Relaxed structures from a DFT study of H2Se adsorbed on bare anatase TiO2(101)

They can include metastable forms and reference structures, such as a clean host or a free molecule. Learned potentials proposed many of the starting structures, and made any amorphous part.

A slab (H2O96SeTi48), relaxed in r2SCAN+rVV10 with the first 36 atoms held:
147
Lattice="11.3252 0 0 0 10.2475 0 0 0 30" pbc="T T F"
O 3.773 1.525 5
O 7.548 1.525 5
O 11.323 1.525 5
O 1.885 6.649 5
O 5.661 6.649 5
O 9.436 6.649 5
O 1.886 3.627 5.66
O 5.661 3.627 5.66
O 9.436 3.627 5.66
O 3.773 8.751 5.66
O 7.548 8.751 5.66
O 11.323 8.751 5.66
Ti 3.774 3.12 5.878
Ti 7.549 3.12 5.878
Ti 11.324 3.12 5.878
Ti 1.886 8.243 5.878
Ti 5.661 8.243 5.878
Ti 9.436 8.243 5.878
Ti 3.773 0.345 6.408
Ti 7.548 0.345 6.408
Ti 11.323 0.345 6.408
O 3.773 5.083 6.402
O 7.548 5.083 6.402
O 11.323 5.083 6.402
Ti 1.885 5.469 6.408
Ti 5.66 5.469 6.408
Ti 9.435 5.469 6.408
O 1.886 10.207 6.402
O 5.661 10.207 6.402
O 9.436 10.207 6.402
O 3.773 2.171 7.378
O 7.549 2.171 7.378
O 11.324 2.171 7.378
O 1.886 7.295 7.378
O 5.661 7.295 7.378
O 9.436 7.295 7.378
O 7.548 10.165 8.449
O 1.886 5.036 8.458
O 5.66 5.039 8.451
O 9.437 5.039 8.451
O 3.774 10.166 8.451
O 11.323 10.166 8.45
Ti -0.001 1.672 9.32
Ti 3.772 1.672 9.32
Ti 7.548 1.672 9.32
Ti 1.886 6.782 9.321
Ti 5.661 6.793 9.322
Ti 9.436 6.793 9.322
O 1.886 2.07 9.373
O 5.66 2.071 9.37
O 9.436 2.071 9.37
O -0.001 7.191 9.371
O 3.772 7.191 9.371
O 7.548 7.192 9.369
O 7.548 3.565 9.947
O 1.886 8.688 9.937
O 5.66 8.688 9.939
O 9.436 8.688 9.938
O 3.773 3.564 9.95
O 11.324 3.564 9.95
Ti 1.886 3.948 10.011
Ti 5.66 3.952 9.992
Ti 9.436 3.952 9.993
Ti 0.001 9.072 9.986
Ti 3.771 9.072 9.987
Ti 7.548 9.074 9.986
O 0.002 0.611 10.844
O 3.769 0.611 10.844
O 7.549 0.609 10.841
O 1.886 5.728 10.85
O 5.662 5.733 10.844
O 9.435 5.733 10.844
O 1.886 3.518 11.986
O 5.656 3.529 11.963
O 9.441 3.529 11.963
O 0 8.653 11.952
O 3.771 8.653 11.952
O 7.548 8.653 11.954
Ti 0 0.195 12.803
Ti 3.771 0.195 12.804
Ti 7.548 0.191 12.806
Ti 1.886 5.291 12.82
Ti 5.661 5.311 12.815
Ti 9.435 5.311 12.815
O 1.886 0.576 12.874
O 5.66 0.579 12.857
O 9.437 0.579 12.857
O -0.001 5.694 12.86
O 3.772 5.694 12.86
O 7.548 5.696 12.861
O 7.548 2.071 13.429
O 1.886 7.192 13.429
O 5.661 7.192 13.429
O 9.436 7.192 13.428
O 3.773 2.064 13.459
O 11.324 2.064 13.458
Ti 1.886 2.461 13.548
Ti 5.661 2.47 13.487
Ti 9.435 2.47 13.487
Ti 0.003 7.587 13.468
Ti 3.769 7.587 13.469
Ti 7.548 7.595 13.476
O 3.778 9.344 14.34
O 7.548 9.348 14.342
O 11.319 9.344 14.339
O 1.886 4.229 14.37
O 5.659 4.229 14.356
O 9.438 4.229 14.356
O 5.681 1.984 15.43
O 9.416 1.984 15.431
O 3.772 7.099 15.42
O 7.548 7.098 15.427
O 11.324 7.099 15.42
O 1.885 1.979 15.492
Ti 11.323 8.948 16.349
Ti 1.886 3.79 16.415
Ti 5.657 3.812 16.399
Ti 9.439 3.812 16.399
O 3.773 4.203 16.404
O 7.549 4.2 16.4
O 11.324 4.204 16.404
Ti 3.773 8.947 16.352
Ti 7.548 8.925 16.385
O 1.886 9.341 16.362
O 5.665 9.321 16.368
O 9.431 9.321 16.368
Ti 5.672 1.031 16.925
Ti 9.425 1.031 16.925
Ti 0.005 6.164 16.924
Ti 3.767 6.164 16.925
Ti 7.549 6.154 16.929
O 3.795 0.527 17.137
O 11.301 0.526 17.137
Ti 1.886 1.014 17.053
O 7.548 0.515 17.169
O 1.885 5.665 17.16
O 5.659 5.657 17.155
O 9.438 5.657 17.155
O 5.658 2.63 17.805
O 9.439 2.63 17.805
O 0.007 7.778 17.79
O 3.765 7.778 17.791
O 7.548 7.757 17.801
O 1.886 2.663 17.851
H 0.892 9.086 19.361
H 2.955 9.176 19.449
Se 1.868 10.124 19.729

A slab (H2O96SeTi48), relaxed in r2SCAN+rVV10 with the first 36 atoms held:
147
Lattice="11.3252 0 0 0 10.2475 0 0 0 30" pbc="T T F"
O 3.773 1.525 5
O 7.548 1.525 5
O 11.323 1.525 5
O 1.885 6.649 5
O 5.661 6.649 5
O 9.436 6.649 5
O 1.886 3.627 5.66
O 5.661 3.627 5.66
O 9.436 3.627 5.66
O 3.773 8.751 5.66
O 7.548 8.751 5.66
O 11.323 8.751 5.66
Ti 3.774 3.12 5.878
Ti 7.549 3.12 5.878
Ti 11.324 3.12 5.878
Ti 1.886 8.243 5.878
Ti 5.661 8.243 5.878
Ti 9.436 8.243 5.878
Ti 3.773 0.345 6.408
Ti 7.548 0.345 6.408
Ti 11.323 0.345 6.408
O 3.773 5.083 6.402
O 7.548 5.083 6.402
O 11.323 5.083 6.402
Ti 1.885 5.469 6.408
Ti 5.66 5.469 6.408
Ti 9.435 5.469 6.408
O 1.886 10.207 6.402
O 5.661 10.207 6.402
O 9.436 10.207 6.402
O 3.773 2.171 7.378
O 7.549 2.171 7.378
O 11.324 2.171 7.378
O 1.886 7.295 7.378
O 5.661 7.295 7.378
O 9.436 7.295 7.378
O 3.773 10.165 8.449
O 1.885 5.039 8.451
O 5.662 5.039 8.451
O 9.436 5.036 8.457
O 7.548 10.166 8.45
O 11.324 10.166 8.45
Ti 3.773 1.671 9.32
Ti 7.549 1.671 9.32
Ti 11.323 1.671 9.32
Ti 1.886 6.793 9.322
Ti 5.661 6.793 9.322
Ti 9.436 6.782 9.321
O 1.885 2.071 9.371
O 5.661 2.071 9.37
O 9.436 2.07 9.373
O 3.773 7.192 9.369
O 7.549 7.191 9.371
O 11.323 7.19 9.371
O 3.773 3.565 9.947
O 7.549 3.564 9.949
O 11.323 3.564 9.949
O 1.885 8.688 9.939
O 5.661 8.688 9.939
O 9.436 8.688 9.937
Ti 9.436 3.947 10.011
Ti 1.885 3.952 9.992
Ti 5.661 3.952 9.992
Ti 3.773 9.074 9.986
Ti 7.551 9.072 9.986
Ti 11.321 9.072 9.987
O 3.774 0.608 10.841
O 7.552 0.61 10.844
O 11.32 0.61 10.844
O 1.887 5.732 10.844
O 5.66 5.732 10.844
O 9.436 5.728 10.849
O 1.881 3.528 11.963
O 5.665 3.528 11.962
O 9.436 3.518 11.984
O 3.773 8.652 11.954
O 7.551 8.652 11.952
O 11.321 8.652 11.952
Ti 3.773 0.189 12.807
Ti 7.551 0.194 12.803
Ti 11.322 0.193 12.805
Ti 1.886 5.31 12.815
Ti 5.66 5.31 12.815
Ti 9.437 5.292 12.82
O 1.885 0.578 12.857
O 5.662 0.577 12.857
O 9.436 0.574 12.874
O 3.773 5.694 12.861
O 7.549 5.693 12.859
O 11.323 5.693 12.859
O 3.774 2.07 13.427
O 1.886 7.191 13.428
O 5.661 7.191 13.428
O 9.436 7.19 13.431
O 7.549 2.063 13.456
O 11.323 2.063 13.457
Ti 1.886 2.469 13.486
Ti 5.66 2.469 13.485
Ti 9.436 2.46 13.543
Ti 3.773 7.593 13.477
Ti 7.553 7.585 13.468
Ti 11.32 7.587 13.47
O 0.004 9.341 14.339
O 3.773 9.346 14.343
O 7.544 9.341 14.34
O 1.884 4.227 14.355
O 5.662 4.227 14.355
O 9.436 4.229 14.369
O 1.91 1.982 15.429
O 5.639 1.981 15.429
O 0.002 7.096 15.421
O 3.773 7.094 15.428
O 7.544 7.096 15.419
O 9.434 1.98 15.486
Ti 1.882 3.808 16.399
Ti 5.664 3.807 16.399
Ti 9.436 3.788 16.414
O 3.773 4.197 16.402
O 7.548 4.199 16.402
O 11.323 4.199 16.405
Ti 3.773 8.92 16.388
Ti 7.548 8.944 16.35
Ti 11.322 8.941 16.357
O 1.891 9.313 16.374
O 5.657 9.315 16.369
O 9.435 9.337 16.36
Ti 1.897 1.026 16.923
Ti 5.651 1.025 16.921
Ti 3.773 6.149 16.929
Ti 7.554 6.159 16.923
Ti 11.317 6.163 16.928
Ti 9.438 1.012 17.041
O 0.02 0.53 17.117
O 7.527 0.523 17.13
O 3.775 0.511 17.167
O 1.883 5.654 17.157
O 5.664 5.652 17.157
O 9.435 5.659 17.158
O 1.883 2.625 17.804
O 5.666 2.623 17.805
O 9.434 2.656 17.849
O 3.776 7.752 17.803
O 7.567 7.772 17.791
O 11.297 7.776 17.791
H 8.765 8.897 19.266
Se 9.516 10.087 19.7
H 8.285 0.506 20.137

A slab (H2O96SeTi48), relaxed in r2SCAN+rVV10 with the first 36 atoms held:
147
Lattice="11.3252 0 0 0 10.2475 0 0 0 30" pbc="T T F"
O 3.773 1.525 5
O 7.548 1.525 5
O 11.323 1.525 5
O 1.885 6.649 5
O 5.661 6.649 5
O 9.436 6.649 5
O 1.886 3.627 5.66
O 5.661 3.627 5.66
O 9.436 3.627 5.66
O 3.773 8.751 5.66
O 7.548 8.751 5.66
O 11.323 8.751 5.66
Ti 3.774 3.12 5.878
Ti 7.549 3.12 5.878
Ti 11.324 3.12 5.878
Ti 1.886 8.243 5.878
Ti 5.661 8.243 5.878
Ti 9.436 8.243 5.878
Ti 3.773 0.345 6.408
Ti 7.548 0.345 6.408
Ti 11.323 0.345 6.408
O 3.773 5.083 6.402
O 7.548 5.083 6.402
O 11.323 5.083 6.402
Ti 1.885 5.469 6.408
Ti 5.66 5.469 6.408
Ti 9.435 5.469 6.408
O 1.886 10.207 6.402
O 5.661 10.207 6.402
O 9.436 10.207 6.402
O 3.773 2.171 7.378
O 7.549 2.171 7.378
O 11.324 2.171 7.378
O 1.886 7.295 7.378
O 5.661 7.295 7.378
O 9.436 7.295 7.378
O 7.548 10.165 8.449
O 1.886 5.036 8.457
O 5.66 5.039 8.451
O 9.437 5.039 8.451
O 3.774 10.166 8.45
O 11.323 10.166 8.45
Ti -0.001 1.671 9.32
Ti 3.772 1.671 9.32
Ti 7.549 1.671 9.32
Ti 1.886 6.782 9.321
Ti 5.661 6.793 9.322
Ti 9.436 6.792 9.322
O 1.886 2.07 9.373
O 5.661 2.071 9.37
O 9.436 2.071 9.371
O -0.001 7.191 9.371
O 3.773 7.191 9.371
O 7.549 7.192 9.369
O -0.001 3.564 9.949
O 3.773 3.564 9.949
O 7.548 3.565 9.947
O 1.886 8.688 9.937
O 5.66 8.688 9.939
O 9.437 8.688 9.939
Ti 1.886 3.947 10.011
Ti 5.66 3.952 9.992
Ti 9.436 3.952 9.992
Ti 0.001 9.072 9.987
Ti 3.771 9.072 9.986
Ti 7.549 9.074 9.986
O 0.002 0.61 10.844
O 3.77 0.61 10.844
O 7.548 0.608 10.841
O 1.886 5.728 10.849
O 5.662 5.732 10.844
O 9.435 5.732 10.844
O 1.885 3.519 11.984
O 5.656 3.528 11.962
O 9.441 3.528 11.963
O 0.001 8.652 11.952
O 3.771 8.652 11.952
O 7.549 8.652 11.954
Ti 0 0.193 12.805
Ti 3.771 0.194 12.803
Ti 7.549 0.189 12.807
Ti 1.885 5.291 12.82
Ti 5.662 5.31 12.815
Ti 9.436 5.31 12.815
O 1.886 0.574 12.874
O 5.66 0.577 12.857
O 9.437 0.578 12.857
O -0.001 5.693 12.859
O 3.773 5.693 12.859
O 7.549 5.694 12.861
O 7.548 2.07 13.427
O 1.886 7.19 13.431
O 5.662 7.191 13.428
O 9.436 7.191 13.428
O 3.773 2.063 13.456
O 11.324 2.063 13.458
Ti 1.886 2.46 13.543
Ti 5.662 2.469 13.485
Ti 9.435 2.469 13.486
Ti 0.002 7.587 13.47
Ti 3.769 7.585 13.468
Ti 7.549 7.593 13.477
O 3.778 9.341 14.34
O 7.549 9.346 14.343
O 11.318 9.341 14.34
O 1.886 4.229 14.369
O 5.66 4.227 14.355
O 9.438 4.227 14.355
O 5.683 1.981 15.428
O 9.411 1.982 15.429
O 3.778 7.095 15.419
O 7.549 7.094 15.428
O 11.32 7.096 15.421
O 1.888 1.98 15.486
Ti 1.886 3.788 16.414
Ti 5.658 3.807 16.399
Ti 9.441 3.808 16.399
O -0.001 4.199 16.404
O 3.773 4.199 16.403
O 7.548 4.197 16.402
Ti -0.001 8.942 16.357
Ti 3.773 8.944 16.35
Ti 7.549 8.92 16.387
O 1.887 9.337 16.36
O 5.665 9.315 16.369
O 9.431 9.313 16.374
Ti 5.671 1.025 16.921
Ti 9.425 1.027 16.923
Ti 7.549 6.15 16.929
Ti 0.005 6.163 16.928
Ti 3.768 6.159 16.923
Ti 1.883 1.012 17.041
O 3.795 0.524 17.129
O 11.301 0.53 17.116
O 7.547 0.511 17.167
O 1.887 5.659 17.159
O 5.658 5.652 17.157
O 9.439 5.654 17.157
O 5.655 2.623 17.805
O 9.44 2.625 17.804
O 1.887 2.656 17.849
O 0.023 7.775 17.791
O 3.753 7.773 17.792
O 7.546 7.752 17.803
H 2.558 8.897 19.262
Se 1.809 10.088 19.698
H 3.042 0.506 20.131

A slab (H2O96SeTi48), relaxed in r2SCAN+rVV10 with the first 36 atoms held:
147
Lattice="11.3252 0 0 0 10.2475 0 0 0 30" pbc="T T F"
O 3.773 1.525 5
O 7.548 1.525 5
O 11.323 1.525 5
O 1.885 6.649 5
O 5.661 6.649 5
O 9.436 6.649 5
O 1.886 3.627 5.66
O 5.661 3.627 5.66
O 9.436 3.627 5.66
O 3.773 8.751 5.66
O 7.548 8.751 5.66
O 11.323 8.751 5.66
Ti 3.774 3.12 5.878
Ti 7.549 3.12 5.878
Ti 11.324 3.12 5.878
Ti 1.886 8.243 5.878
Ti 5.661 8.243 5.878
Ti 9.436 8.243 5.878
Ti 3.773 0.345 6.408
Ti 7.548 0.345 6.408
Ti 11.323 0.345 6.408
O 3.773 5.083 6.402
O 7.548 5.083 6.402
O 11.323 5.083 6.402
Ti 1.885 5.469 6.408
Ti 5.66 5.469 6.408
Ti 9.435 5.469 6.408
O 1.886 10.207 6.402
O 5.661 10.207 6.402
O 9.436 10.207 6.402
O 3.773 2.171 7.378
O 7.549 2.171 7.378
O 11.324 2.171 7.378
O 1.886 7.295 7.378
O 5.661 7.295 7.378
O 9.436 7.295 7.378
O 7.548 10.165 8.449
O 1.886 5.036 8.458
O 5.66 5.039 8.451
O 9.437 5.039 8.451
O 3.773 10.166 8.45
O 11.323 10.166 8.45
Ti -0.001 1.671 9.32
Ti 3.772 1.671 9.32
Ti 7.548 1.671 9.32
Ti 1.886 6.782 9.321
Ti 5.661 6.793 9.322
Ti 9.436 6.793 9.322
O 1.886 2.07 9.373
O 5.66 2.071 9.37
O 9.436 2.071 9.37
O -0.001 7.191 9.371
O 3.772 7.191 9.371
O 7.548 7.192 9.369
O -0.001 3.564 9.95
O 3.773 3.564 9.95
O 7.548 3.565 9.947
O 1.886 8.688 9.937
O 5.66 8.688 9.938
O 9.436 8.688 9.938
Ti 1.886 3.947 10.012
Ti 5.66 3.952 9.992
Ti 9.436 3.952 9.992
Ti 0.001 9.072 9.986
Ti 3.77 9.072 9.986
Ti 7.548 9.074 9.986
O 0.002 0.61 10.844
O 3.77 0.61 10.844
O 7.548 0.609 10.841
O 1.886 5.728 10.85
O 5.662 5.733 10.844
O 9.435 5.733 10.844
O 1.886 3.518 11.986
O 5.656 3.528 11.963
O 9.441 3.528 11.963
O 0 8.653 11.952
O 3.771 8.653 11.952
O 7.548 8.653 11.954
Ti 0.001 0.195 12.803
Ti 3.771 0.195 12.803
Ti 7.548 0.191 12.806
Ti 1.886 5.291 12.819
Ti 5.661 5.311 12.815
Ti 9.435 5.311 12.815
O 1.886 0.575 12.874
O 5.66 0.579 12.856
O 9.437 0.579 12.856
O 0 5.693 12.86
O 3.772 5.693 12.86
O 7.548 5.695 12.86
O 7.548 2.071 13.429
O 1.886 7.192 13.429
O 5.661 7.192 13.428
O 9.436 7.192 13.428
O -0.001 2.064 13.458
O 3.773 2.064 13.458
Ti 1.886 2.46 13.548
Ti 5.661 2.47 13.487
Ti 9.435 2.47 13.487
Ti 0.003 7.587 13.469
Ti 3.769 7.587 13.469
Ti 7.548 7.594 13.476
O 3.778 9.343 14.339
O 7.548 9.348 14.342
O 11.319 9.343 14.339
O 1.886 4.229 14.37
O 5.659 4.228 14.355
O 9.438 4.228 14.355
O 5.681 1.984 15.43
O 9.416 1.984 15.43
O -0.001 7.098 15.42
O 3.773 7.098 15.42
O 7.548 7.098 15.426
O 1.886 1.979 15.491
Ti 1.886 3.79 16.414
Ti 5.658 3.812 16.399
Ti 9.439 3.812 16.399
O -0.001 4.203 16.403
O 3.773 4.203 16.403
O 7.548 4.2 16.4
Ti 3.773 8.947 16.351
Ti 7.549 8.925 16.385
Ti 11.324 8.947 16.351
O 1.886 9.34 16.362
O 5.666 9.321 16.367
O 9.431 9.321 16.367
Ti 5.672 1.03 16.925
Ti 9.425 1.03 16.925
Ti 0.005 6.164 16.925
Ti 3.767 6.163 16.925
Ti 7.548 6.154 16.928
O 3.795 0.527 17.136
O 11.302 0.527 17.136
Ti 1.886 1.015 17.053
O 7.549 0.515 17.169
O 1.886 5.665 17.159
O 5.659 5.656 17.155
O 9.438 5.656 17.155
O 5.658 2.63 17.805
O 9.439 2.63 17.805
O 1.886 2.663 17.85
O 0.006 7.777 17.791
O 3.766 7.777 17.791
O 7.549 7.757 17.801
H 0.848 9.135 19.408
H 2.918 9.128 19.405
Se 1.886 10.126 19.73
